Relaxed structures from a DFT study of these cases:
- a top Cu atom (originally bonded to 3 O) carrying 2 acac (the surface has 2 H on its O atoms) on bare CuO(111)
- a top Cu atom (originally bonded to 3 O) carrying 1 acac (the surface has 1 H on its O atoms) on bare CuO(111)
- the etch reaction CuO(s) + 2 Hacac(g) → Cu(acac)2(g) + H2O(g) of bulk CuO (P21/c)
- the reaction Cu(acac)* + Hacac(g) → Cu(acac)2* + H* (on O) at a top Cu atom (originally bonded to 3 O) on bare CuO(111)
- the reaction Cu(acac)2* + 2 H* (on O) → Cu vacancy holding 2 H + Cu(acac)2(g) at a top Cu atom (originally bonded to 3 O) on bare CuO(111)
- the reaction Cu* + 2 Hacac(g) → Cu vacancy holding 2 H + Cu(acac)2(g) at a top Cu atom (originally bonded to 3 O) on bare CuO(111)

They can include metastable forms and reference structures, such as a clean host or a free molecule. Learned potentials proposed many of the starting structures, and made any amorphous part.

A slab (C10Cu64H16O68), relaxed in r2SCAN+rVV10 with the first 32 atoms held:
158
Lattice="11.4928 0 0 -4.6043 12.0532 0 0 0 27.5" pbc="T T F"
O -0.957 4.084 6
O 1.908 4.104 6.036
O 4.789 4.084 6
O 7.654 4.104 6.036
O -3.258 10.11 6.002
O -0.391 10.13 6.024
O 2.489 10.11 6.002
O 5.355 10.13 6.024
Cu 0.477 5.282 6.406
Cu 3.379 5.284 6.414
Cu 6.224 5.282 6.406
Cu 9.125 5.284 6.414
Cu -1.823 11.306 6.404
Cu 1.077 11.31 6.412
Cu 3.924 11.306 6.404
Cu 6.823 11.31 6.412
Cu 1.653 2.388 6.542
Cu 4.533 2.367 6.522
Cu 7.399 2.388 6.542
Cu 10.28 2.367 6.522
Cu -0.644 8.418 6.542
Cu 2.236 8.392 6.523
Cu 5.103 8.418 6.542
Cu 7.982 8.392 6.523
O 1.373 0.529 6.86
O 4.236 0.52 6.859
O 7.12 0.529 6.86
O 9.982 0.52 6.859
O 1.934 6.548 6.859
O 7.68 6.548 6.859
O -0.93 6.558 6.861
O 4.816 6.558 6.861
O 4.593 2.573 8.443
O 10.334 2.592 8.438
O 2.281 8.609 8.44
O 8.028 8.61 8.438
O 1.69 2.555 8.464
O 7.444 2.559 8.467
O -0.616 8.583 8.468
O 5.129 8.586 8.464
Cu 1.404 0.705 8.823
Cu 4.275 0.731 8.818
Cu 7.151 0.708 8.825
Cu 10.023 0.751 8.806
Cu -0.889 6.749 8.843
Cu 4.862 6.742 8.829
Cu 1.981 6.777 8.818
Cu 7.734 6.782 8.822
Cu 0.28 3.788 8.892
Cu 3.131 3.759 8.866
Cu 6.029 3.783 8.888
Cu 8.877 3.776 8.869
Cu -2.031 9.8 8.909
Cu 0.819 9.781 8.888
Cu 3.716 9.807 8.898
Cu 6.564 9.786 8.876
O 1.717 4.965 9.348
O 5.149 10.993 9.348
O 4.569 4.941 9.358
O -1.176 4.954 9.378
O 7.46 4.975 9.353
O -3.491 10.956 9.375
O -0.598 10.972 9.384
O 2.256 10.96 9.376
O 1.453 1.03 10.735
O 7.201 1.028 10.743
O 10.056 1.017 10.738
O 4.302 0.993 10.751
O 2.033 7.031 10.758
O 7.797 7.049 10.765
O -0.813 7.079 10.78
O 4.947 7.054 10.751
Cu 0 2.203 11.205
Cu 2.888 2.209 11.226
Cu 5.737 2.179 11.21
Cu 8.641 2.213 11.225
Cu 3.475 8.209 11.246
Cu 1.789 5.2 11.275
Cu 4.657 5.247 11.274
Cu 7.523 5.224 11.283
Cu -1.09 5.265 11.295
Cu -2.276 8.238 11.294
Cu 0.632 8.246 11.307
Cu 6.377 8.248 11.283
Cu -0.562 11.226 11.314
Cu -3.442 11.284 11.287
Cu 2.323 11.277 11.293
Cu 5.176 11.251 11.272
O 1.438 3.371 11.703
O 4.333 3.405 11.655
O 7.174 3.385 11.67
O 10.074 3.42 11.664
O 2.086 9.437 11.738
O 4.89 9.419 11.717
O 7.799 9.453 11.77
O -0.832 9.4 11.854
O 7.622 5.405 13.238
O 1.952 5.456 13.224
O 2.342 11.533 13.23
O -3.401 11.6 13.2
O -0.502 11.583 13.21
O 5.212 11.552 13.173
O -0.979 5.43 13.269
O 4.724 5.425 13.253
Cu -1.316 3.583 13.588
Cu 4.363 3.586 13.588
Cu 7.271 3.59 13.587
Cu 3.354 6.694 13.634
Cu 5.055 9.654 13.625
Cu -0.242 0.702 13.698
Cu 2.666 0.726 13.689
Cu 5.549 0.742 13.716
Cu 8.388 0.729 13.673
Cu 1.598 3.694 13.701
Cu -2.413 6.652 13.715
Cu 0.493 6.663 13.683
Cu 6.203 6.67 13.663
Cu -3.561 9.657 13.702
Cu 1.994 9.663 13.657
Cu -0.773 9.779 13.787
O 1.962 7.82 14.019
O 4.763 7.835 14.019
O 7.664 7.809 14.014
O 4.106 1.894 14.184
O 6.991 1.906 14.179
O 9.871 1.892 14.164
O -0.936 7.891 14.225
O 1.237 1.952 14.386
H -0.745 7.885 15.218
O 6.262 9.935 15.16
O 0.841 9.991 15.244
O -2.393 10.128 15.303
H 1.213 1.912 15.35
H 2.504 11.845 15.89
H 3.643 0.136 16.113
C 6.303 10.745 16.136
H 9.253 0.001 16.167
C -2.695 10.967 16.215
C 1.244 10.21 16.455
O -0.204 7.527 16.635
H 4.273 10.383 16.628
C -3.994 11.266 16.647
H 5.641 0.261 16.698
C 5.006 11.183 16.728
C 1.836 11.568 16.706
C -1.562 11.686 16.877
H -0.915 10.958 17.372
C 0.51 8.026 17.52
C 1.124 9.321 17.504
H -4.083 11.951 17.48
H 2.701 0.367 17.604
H 2.362 11.637 17.657
H 5.103 11.48 17.772
H 1.571 9.634 18.441
H 0.148 6.305 18.744
H 1.817 6.919 18.808
C 0.762 7.202 18.764
H 0.549 7.779 19.666

A slab (C10Cu64H16O68, net moment 2 μB), relaxed in r2SCAN+rVV10 with the first 32 atoms held:
158
Lattice="11.4928 0 0 -4.6043 12.0532 0 0 0 27.5" pbc="T T F"
O -0.957 4.084 6
O 1.908 4.104 6.036
O 4.789 4.084 6
O 7.654 4.104 6.036
O -3.258 10.11 6.002
O -0.391 10.13 6.024
O 2.489 10.11 6.002
O 5.355 10.13 6.024
Cu 0.477 5.282 6.406
Cu 3.379 5.284 6.414
Cu 6.224 5.282 6.406
Cu 9.125 5.284 6.414
Cu -1.823 11.306 6.404
Cu 1.077 11.31 6.412
Cu 3.924 11.306 6.404
Cu 6.823 11.31 6.412
Cu 1.653 2.388 6.542
Cu 4.533 2.367 6.522
Cu 7.399 2.388 6.542
Cu 10.28 2.367 6.522
Cu -0.644 8.418 6.542
Cu 2.236 8.392 6.523
Cu 5.103 8.418 6.542
Cu 7.982 8.392 6.523
O 1.373 0.529 6.86
O 4.236 0.52 6.859
O 7.12 0.529 6.86
O 9.982 0.52 6.859
O 1.934 6.548 6.859
O 7.68 6.548 6.859
O -0.93 6.558 6.861
O 4.816 6.558 6.861
O 4.6 2.572 8.443
O 10.346 2.59 8.438
O 2.289 8.612 8.438
O 8.037 8.61 8.44
O 1.698 2.557 8.465
O 7.454 2.552 8.465
O -0.609 8.583 8.469
O 5.137 8.586 8.463
Cu 1.413 0.706 8.823
Cu 4.286 0.731 8.82
Cu 7.16 0.702 8.83
Cu 10.032 0.749 8.806
Cu -0.88 6.748 8.844
Cu 4.868 6.743 8.823
Cu 1.99 6.783 8.816
Cu 7.744 6.779 8.822
Cu 0.289 3.791 8.89
Cu 3.139 3.762 8.861
Cu 6.04 3.779 8.889
Cu 8.886 3.772 8.867
Cu -2.022 9.799 8.91
Cu 0.826 9.781 8.89
Cu 3.723 9.807 8.9
Cu 6.572 9.787 8.874
O 1.728 4.972 9.341
O 7.471 4.972 9.343
O 5.157 10.991 9.348
O 4.578 4.941 9.353
O -1.168 4.953 9.378
O -3.482 10.956 9.377
O -0.59 10.972 9.39
O 2.262 10.955 9.385
O 1.472 1.027 10.735
O 7.224 1.015 10.749
O 10.072 1.012 10.737
O 4.955 7.059 10.74
O 4.327 0.995 10.756
O 2.049 7.045 10.756
O 7.808 7.033 10.769
O -0.794 7.074 10.783
Cu 0.013 2.189 11.203
Cu 2.917 2.205 11.228
Cu 5.763 2.191 11.207
Cu 8.656 2.217 11.209
Cu 1.796 5.219 11.268
Cu 7.515 5.198 11.277
Cu -1.087 5.259 11.297
Cu 4.673 5.254 11.264
Cu -2.257 8.226 11.291
Cu 0.649 8.249 11.315
Cu 3.491 8.216 11.259
Cu 6.389 8.246 11.262
Cu -0.554 11.229 11.318
Cu 5.198 11.25 11.276
Cu -3.424 11.277 11.286
Cu 2.34 11.275 11.305
O 1.454 3.384 11.663
O 4.346 3.419 11.665
O 7.205 3.362 11.65
O 10.1 3.411 11.665
O 4.914 9.42 11.726
O 2.102 9.442 11.761
O 7.817 9.435 11.761
O -0.814 9.399 11.857
O 1.925 5.41 13.218
O 4.797 5.453 13.238
O 7.581 5.463 13.22
O -3.389 11.557 13.195
O -0.531 11.59 13.214
O 5.27 11.553 13.182
O -1.013 5.423 13.275
O 2.354 11.559 13.255
Cu 1.555 3.603 13.581
Cu 4.511 3.597 13.587
Cu 10.122 3.576 13.6
Cu 3.361 6.693 13.638
Cu 5.124 9.661 13.633
Cu -0.18 0.743 13.693
Cu 5.525 0.704 13.729
Cu 8.44 0.683 13.698
Cu 2.648 0.77 13.673
Cu 7.333 3.69 13.712
Cu 0.489 6.636 13.68
Cu -2.418 6.667 13.72
Cu 6.221 6.682 13.659
Cu -3.609 9.647 13.689
Cu 1.979 9.657 13.674
Cu -0.824 9.785 13.788
O 1.931 7.814 14.019
O 4.83 7.837 13.997
O 7.63 7.797 14.079
O 1.243 1.927 14.172
O 4.16 1.919 14.178
O 9.862 1.875 14.171
O -0.934 7.888 14.215
O 7.025 1.937 14.381
H -0.742 7.884 15.208
O 6.323 9.932 15.18
H 7.02 1.947 15.346
O 0.861 10.008 15.276
O -2.335 10.1 15.271
H 3.785 0.035 15.987
H 2.606 11.747 15.957
C 6.399 10.734 16.165
C -2.606 10.959 16.178
H 4.75 12.041 16.191
C 1.284 10.166 16.486
O -0.23 7.517 16.626
H 4.382 10.384 16.713
C -3.89 11.235 16.66
H 5.743 0.211 16.78
C 5.115 11.188 16.775
C 1.923 11.501 16.771
C -1.465 11.712 16.783
H 2.799 0.493 17.392
H -0.873 11.026 17.394
C 0.508 7.977 17.512
C 1.156 9.255 17.516
H -3.96 11.95 17.467
H 2.452 11.535 17.722
H 5.236 11.516 17.806
H 1.624 9.535 18.452
H 0.05 6.29 18.749
H 1.774 6.703 18.668
C 0.761 7.112 18.727
H 0.701 7.689 19.651

A slab (C10Cu64H16O68), relaxed in r2SCAN+rVV10 with the first 32 atoms held:
158
Lattice="11.4928 0 0 -4.6043 12.0532 0 0 0 27.5" pbc="T T F"
O -0.957 4.084 6
O 1.908 4.104 6.036
O 4.789 4.084 6
O 7.654 4.104 6.036
O -3.258 10.11 6.002
O -0.391 10.13 6.024
O 2.489 10.11 6.002
O 5.355 10.13 6.024
Cu 0.477 5.282 6.406
Cu 3.379 5.284 6.414
Cu 6.224 5.282 6.406
Cu 9.125 5.284 6.414
Cu -1.823 11.306 6.404
Cu 1.077 11.31 6.412
Cu 3.924 11.306 6.404
Cu 6.823 11.31 6.412
Cu 1.653 2.388 6.542
Cu 4.533 2.367 6.522
Cu 7.399 2.388 6.542
Cu 10.28 2.367 6.522
Cu -0.644 8.418 6.542
Cu 2.236 8.392 6.523
Cu 5.103 8.418 6.542
Cu 7.982 8.392 6.523
O 1.373 0.529 6.86
O 4.236 0.52 6.859
O 7.12 0.529 6.86
O 9.982 0.52 6.859
O 1.934 6.548 6.859
O 7.68 6.548 6.859
O -0.93 6.558 6.861
O 4.816 6.558 6.861
O 4.594 2.57 8.445
O 10.333 2.594 8.437
O 2.283 8.608 8.44
O 8.033 8.608 8.438
O 1.689 2.557 8.463
O 7.444 2.562 8.467
O -0.613 8.583 8.469
O 5.131 8.582 8.466
Cu 1.407 0.707 8.818
Cu 4.279 0.729 8.823
Cu 7.154 0.711 8.823
Cu 10.025 0.752 8.803
Cu -0.89 6.75 8.843
Cu 4.863 6.739 8.831
Cu 1.982 6.776 8.817
Cu 7.735 6.782 8.824
Cu 0.279 3.789 8.891
Cu 3.132 3.757 8.866
Cu 6.029 3.783 8.892
Cu 8.876 3.778 8.87
Cu -2.027 9.799 8.91
Cu 0.822 9.782 8.89
Cu 3.718 9.806 8.895
Cu 6.567 9.785 8.873
O 1.718 4.963 9.347
O 5.152 10.992 9.342
O 4.569 4.938 9.363
O -1.176 4.955 9.378
O 7.46 4.976 9.358
O -3.487 10.957 9.367
O -0.595 10.97 9.394
O 2.26 10.963 9.371
O 1.464 1.032 10.727
O 7.212 1.031 10.741
O 10.067 1.016 10.731
O 4.315 0.987 10.76
O 2.037 7.028 10.756
O 4.952 7.049 10.754
O -0.814 7.08 10.782
O 7.802 7.051 10.769
Cu 0.01 2.199 11.202
Cu 2.901 2.202 11.232
Cu 5.75 2.177 11.217
Cu 8.652 2.213 11.226
Cu 3.48 8.207 11.244
Cu 1.799 5.195 11.273
Cu 4.668 5.241 11.28
Cu 7.534 5.226 11.289
Cu -1.086 5.265 11.296
Cu -2.273 8.24 11.298
Cu 0.636 8.242 11.305
Cu 6.377 8.248 11.281
Cu -0.552 11.222 11.328
Cu 5.182 11.248 11.264
Cu -3.433 11.288 11.277
Cu 2.332 11.281 11.287
O 1.448 3.364 11.709
O 4.341 3.399 11.664
O 7.187 3.386 11.678
O 10.088 3.418 11.663
O 2.089 9.438 11.719
O 4.894 9.417 11.722
O 7.797 9.456 11.76
O -0.825 9.394 11.869
O 1.977 5.434 13.222
O 7.646 5.41 13.246
O 2.354 11.53 13.221
O -3.383 11.608 13.183
O -0.481 11.565 13.23
O 5.227 11.558 13.153
O -0.971 5.43 13.271
O 4.756 5.414 13.259
Cu -1.302 3.579 13.586
Cu 4.391 3.572 13.594
Cu 7.289 3.589 13.594
Cu 3.382 6.682 13.626
Cu 2.003 9.656 13.632
Cu 5.088 9.663 13.629
Cu -0.233 0.689 13.707
Cu 2.687 0.701 13.727
Cu 5.566 0.729 13.735
Cu 8.403 0.724 13.679
Cu 1.614 3.669 13.691
Cu 0.516 6.643 13.672
Cu -2.4 6.658 13.733
Cu 6.229 6.675 13.67
Cu -3.54 9.684 13.686
Cu -0.765 9.768 13.805
O 1.982 7.808 13.984
O 4.788 7.837 14.027
O 7.682 7.834 14.047
O 4.123 1.883 14.194
O 7.003 1.904 14.18
O 9.886 1.891 14.16
O -0.911 7.884 14.245
O 1.251 1.932 14.407
H -0.653 7.832 15.211
O 6.224 10.075 15.176
O 0.962 9.986 15.278
O -2.4 10.164 15.27
H 1.234 1.932 15.372
H 3.132 11.443 15.985
H 4.706 8.281 16.291
C 6.373 9.57 16.34
C 1.606 10.002 16.404
O 0.166 7.303 16.487
C -2.655 9.976 16.512
H 6.239 0.077 16.567
C 2.321 11.291 16.708
C 5.171 8.978 16.994
C 7.588 9.626 17.03
C 1.162 7.626 17.161
H 4.443 9.77 17.178
H -0.926 11.003 17.186
H 2.643 6.119 17.274
C 1.716 8.94 17.279
H -0.837 9.256 17.319
C -1.501 10.113 17.448
H 2.735 11.322 17.715
C 1.865 6.53 17.926
H 5.407 8.48 17.933
H 2.388 9.087 18.116
H 7.565 9.351 18.076
H 1.165 5.731 18.164
H -1.818 10.165 18.488
H 2.354 6.894 18.829

A slab (C10Cu64H16O68), relaxed in r2SCAN+rVV10 with the first 32 atoms held:
158
Lattice="11.4928 0 0 -4.6043 12.0532 0 0 0 27.5" pbc="T T F"
O -0.957 4.084 6
O 1.908 4.104 6.036
O 4.789 4.084 6
O 7.654 4.104 6.036
O -3.258 10.11 6.002
O -0.391 10.13 6.024
O 2.489 10.11 6.002
O 5.355 10.13 6.024
Cu 0.477 5.282 6.406
Cu 3.379 5.284 6.414
Cu 6.224 5.282 6.406
Cu 9.125 5.284 6.414
Cu -1.823 11.306 6.404
Cu 1.077 11.31 6.412
Cu 3.924 11.306 6.404
Cu 6.823 11.31 6.412
Cu 1.653 2.388 6.542
Cu 4.533 2.367 6.522
Cu 7.399 2.388 6.542
Cu 10.28 2.367 6.522
Cu -0.644 8.418 6.542
Cu 2.236 8.392 6.523
Cu 5.103 8.418 6.542
Cu 7.982 8.392 6.523
O 1.373 0.529 6.86
O 4.236 0.52 6.859
O 7.12 0.529 6.86
O 9.982 0.52 6.859
O 1.934 6.548 6.859
O 7.68 6.548 6.859
O -0.93 6.558 6.861
O 4.816 6.558 6.861
O 4.593 2.57 8.445
O 10.333 2.594 8.437
O 2.282 8.609 8.44
O 8.032 8.609 8.438
O 1.689 2.558 8.463
O 7.444 2.562 8.466
O -0.615 8.584 8.468
O 5.13 8.583 8.465
Cu 1.405 0.707 8.818
Cu 4.276 0.729 8.823
Cu 7.152 0.712 8.823
Cu 10.023 0.753 8.803
Cu 4.862 6.74 8.831
Cu -0.891 6.751 8.843
Cu 1.981 6.777 8.817
Cu 7.734 6.783 8.824
Cu 0.278 3.79 8.89
Cu 3.131 3.758 8.866
Cu 6.028 3.783 8.891
Cu 8.876 3.778 8.87
Cu -2.029 9.8 8.909
Cu 0.82 9.782 8.89
Cu 3.716 9.807 8.895
Cu 6.565 9.786 8.872
O 1.717 4.964 9.347
O 5.15 10.992 9.343
O 4.568 4.939 9.363
O -1.177 4.956 9.378
O 7.459 4.977 9.357
O -3.49 10.958 9.367
O -0.597 10.971 9.394
O 2.258 10.964 9.37
O 1.457 1.034 10.727
O 7.205 1.033 10.74
O 10.059 1.018 10.731
O 4.308 0.989 10.76
O 2.032 7.029 10.756
O -0.818 7.081 10.781
O 4.947 7.051 10.753
O 7.796 7.052 10.769
Cu 0.003 2.201 11.202
Cu 2.894 2.203 11.231
Cu 5.742 2.179 11.217
Cu 8.645 2.214 11.225
Cu 3.475 8.208 11.244
Cu 1.793 5.196 11.273
Cu 4.662 5.243 11.279
Cu 7.528 5.227 11.289
Cu -1.091 5.266 11.296
Cu -2.278 8.241 11.297
Cu 0.631 8.243 11.305
Cu 6.372 8.25 11.28
Cu -0.558 11.223 11.328
Cu 5.175 11.25 11.264
Cu -3.439 11.29 11.277
Cu 2.325 11.283 11.286
O 1.44 3.366 11.708
O 4.334 3.401 11.663
O 7.18 3.388 11.677
O 10.08 3.42 11.662
O 2.083 9.44 11.719
O 4.889 9.418 11.722
O 7.792 9.458 11.759
O -0.83 9.395 11.867
O 1.968 5.436 13.222
O 7.636 5.412 13.245
O 2.345 11.533 13.221
O -3.393 11.609 13.183
O -0.491 11.567 13.23
O 5.217 11.56 13.153
O -0.979 5.432 13.27
O 4.748 5.416 13.258
Cu -1.31 3.58 13.585
Cu 4.384 3.573 13.593
Cu 7.279 3.591 13.593
Cu 3.374 6.684 13.626
Cu 1.993 9.657 13.631
Cu 5.079 9.665 13.629
Cu -0.242 0.691 13.707
Cu 2.678 0.703 13.727
Cu 5.556 0.731 13.735
Cu 8.393 0.726 13.679
Cu 1.604 3.671 13.691
Cu 0.506 6.644 13.672
Cu -2.409 6.66 13.732
Cu 6.22 6.677 13.669
Cu -3.549 9.686 13.685
Cu -0.777 9.771 13.804
O 1.973 7.809 13.983
O 4.779 7.839 14.027
O 7.673 7.836 14.045
O 4.114 1.886 14.194
O 6.994 1.906 14.18
O 9.876 1.893 14.161
O -0.918 7.886 14.244
O 1.241 1.934 14.407
H -0.661 7.835 15.21
O 6.217 10.077 15.176
O 0.957 9.988 15.28
O -2.407 10.165 15.267
H 1.223 1.934 15.371
H 3.137 11.436 15.988
H 4.681 8.305 16.289
C 6.367 9.571 16.339
C 1.604 10.002 16.404
O 0.158 7.305 16.487
C -2.661 9.976 16.509
H 6.244 0.077 16.562
C 2.322 11.289 16.707
C 5.165 8.983 16.998
C 7.583 9.626 17.028
C 1.157 7.626 17.159
H 4.452 9.783 17.208
H -0.93 11.003 17.18
H 2.634 6.115 17.265
C 1.713 8.939 17.279
H -0.841 9.256 17.315
C -1.505 10.113 17.444
H 2.732 11.321 17.716
C 1.859 6.528 17.921
H 5.406 8.466 17.925
H 2.385 9.084 18.115
H 7.561 9.352 18.074
H 1.158 5.73 18.16
H -1.822 10.167 18.484
H 2.353 6.889 18.822

A slab (C10Cu64H16O68), relaxed in r2SCAN+rVV10 with the first 32 atoms held:
158
Lattice="11.4928 0 0 -4.6043 12.0532 0 0 0 27.5" pbc="T T F"
O -0.957 4.084 6
O 1.908 4.104 6.036
O 4.789 4.084 6
O 7.654 4.104 6.036
O -3.258 10.11 6.002
O -0.391 10.13 6.024
O 2.489 10.11 6.002
O 5.355 10.13 6.024
Cu 0.477 5.282 6.406
Cu 3.379 5.284 6.414
Cu 6.224 5.282 6.406
Cu 9.125 5.284 6.414
Cu -1.823 11.306 6.404
Cu 1.077 11.31 6.412
Cu 3.924 11.306 6.404
Cu 6.823 11.31 6.412
Cu 1.653 2.388 6.542
Cu 4.533 2.367 6.522
Cu 7.399 2.388 6.542
Cu 10.28 2.367 6.522
Cu -0.644 8.418 6.542
Cu 2.236 8.392 6.523
Cu 5.103 8.418 6.542
Cu 7.982 8.392 6.523
O 1.373 0.529 6.86
O 4.236 0.52 6.859
O 7.12 0.529 6.86
O 9.982 0.52 6.859
O 1.934 6.548 6.859
O 7.68 6.548 6.859
O -0.93 6.558 6.861
O 4.816 6.558 6.861
O 4.585 2.576 8.436
O 10.333 2.593 8.435
O 2.279 8.596 8.446
O 8.03 8.612 8.444
O 1.686 2.559 8.469
O 7.437 2.552 8.465
O -0.622 8.592 8.47
O 5.136 8.59 8.462
Cu 1.411 0.717 8.835
Cu 4.275 0.734 8.817
Cu 7.153 0.698 8.825
Cu 10.035 0.755 8.806
Cu 4.841 6.747 8.82
Cu -0.895 6.752 8.828
Cu 1.971 6.763 8.829
Cu 7.718 6.775 8.816
Cu 0.276 3.788 8.898
Cu 3.125 3.759 8.881
Cu 6.022 3.783 8.887
Cu 8.868 3.772 8.863
Cu -2.03 9.817 8.904
Cu 0.817 9.78 8.892
Cu 3.718 9.802 8.896
Cu 6.568 9.8 8.865
O 4.562 4.948 9.345
O 5.15 11.001 9.337
O -1.184 4.957 9.353
O 1.71 4.955 9.392
O 7.455 4.97 9.351
O 2.258 10.943 9.38
O -3.487 10.975 9.374
O -0.593 10.974 9.422
O 4.319 1.027 10.732
O 7.22 1.003 10.737
O 10.091 1.012 10.74
O 4.876 7.069 10.74
O 1.48 1.031 10.763
O 2 7.028 10.78
O 7.738 7.019 10.766
O -0.842 7.08 10.764
Cu 0.027 2.191 11.248
Cu 5.757 2.21 11.185
Cu 8.656 2.204 11.19
Cu -2.323 8.203 11.233
Cu 6.324 8.235 11.225
Cu 2.906 2.227 11.26
Cu 1.735 5.201 11.331
Cu 7.462 5.2 11.298
Cu -1.145 5.264 11.267
Cu 4.598 5.264 11.268
Cu 0.613 8.23 11.301
Cu 3.422 8.222 11.259
Cu -3.419 11.282 11.294
Cu 2.309 11.261 11.291
Cu 5.195 11.264 11.271
Cu -0.52 11.296 11.359
O 4.335 3.425 11.63
O 7.213 3.361 11.626
O 10.089 3.412 11.619
O 4.87 9.432 11.646
O 7.768 9.432 11.654
O 1.444 3.377 11.802
O -0.867 9.433 11.818
O 2.026 9.433 11.816
H -0.9 9.358 12.796
O -1.165 5.436 13.231
O 4.617 5.506 13.227
O 5.237 11.498 13.225
O 2.308 11.588 13.213
O -0.405 11.672 13.205
O 7.428 5.439 13.256
O 1.77 5.49 13.257
O -3.356 11.449 13.259
Cu 10.069 3.577 13.532
Cu 4.464 3.667 13.607
Cu 7.782 9.599 13.573
Cu 4.928 9.663 13.555
Cu -0.167 0.672 13.689
Cu 2.699 0.722 13.655
Cu 8.407 0.736 13.667
Cu 5.561 0.785 13.666
Cu 7.134 3.598 13.664
Cu 0.298 6.683 13.662
Cu 8.892 6.662 13.712
Cu 3.209 6.763 13.691
Cu 6.039 6.751 13.698
Cu 1.495 3.65 13.757
Cu 1.986 9.731 13.759
O 1.268 1.834 14.139
O 4.194 1.926 14.116
O 9.891 1.859 14.083
O -1.15 7.932 14.072
O 1.73 7.893 14.15
O 7.512 7.895 14.137
O 4.636 7.965 14.109
O 6.96 1.866 14.24
H -1.079 8.116 15.021
H -1.291 10.604 15.436
H 1.976 11.452 15.732
C 1.871 10.381 15.863
H 4.329 11.384 15.917
H 9.625 4.563 16.018
H -0.98 3.005 16.105
C 1.457 4.062 16.067
H -0.282 11.913 16.066
H 3.819 2.806 16.189
H 1.398 2.987 16.186
C 0.248 4.787 16.227
O 0.155 6.05 16.232
C 0.562 9.92 16.207
C -0.587 10.881 16.228
C 2.724 4.665 16.322
O 2.939 5.906 16.341
Cu 1.624 7.315 16.261
H 4.82 4.273 16.411
C 3.031 9.715 16.393
H 5.153 9.846 16.356
C -1.024 4.032 16.467
O 0.297 8.727 16.517
C 4.301 10.498 16.555
C 3.882 3.782 16.672
O 3.042 8.529 16.785
H -1.106 10.782 17.183
H -1.204 4.015 17.548
H 4.372 10.83 17.595
H 3.873 3.64 17.759
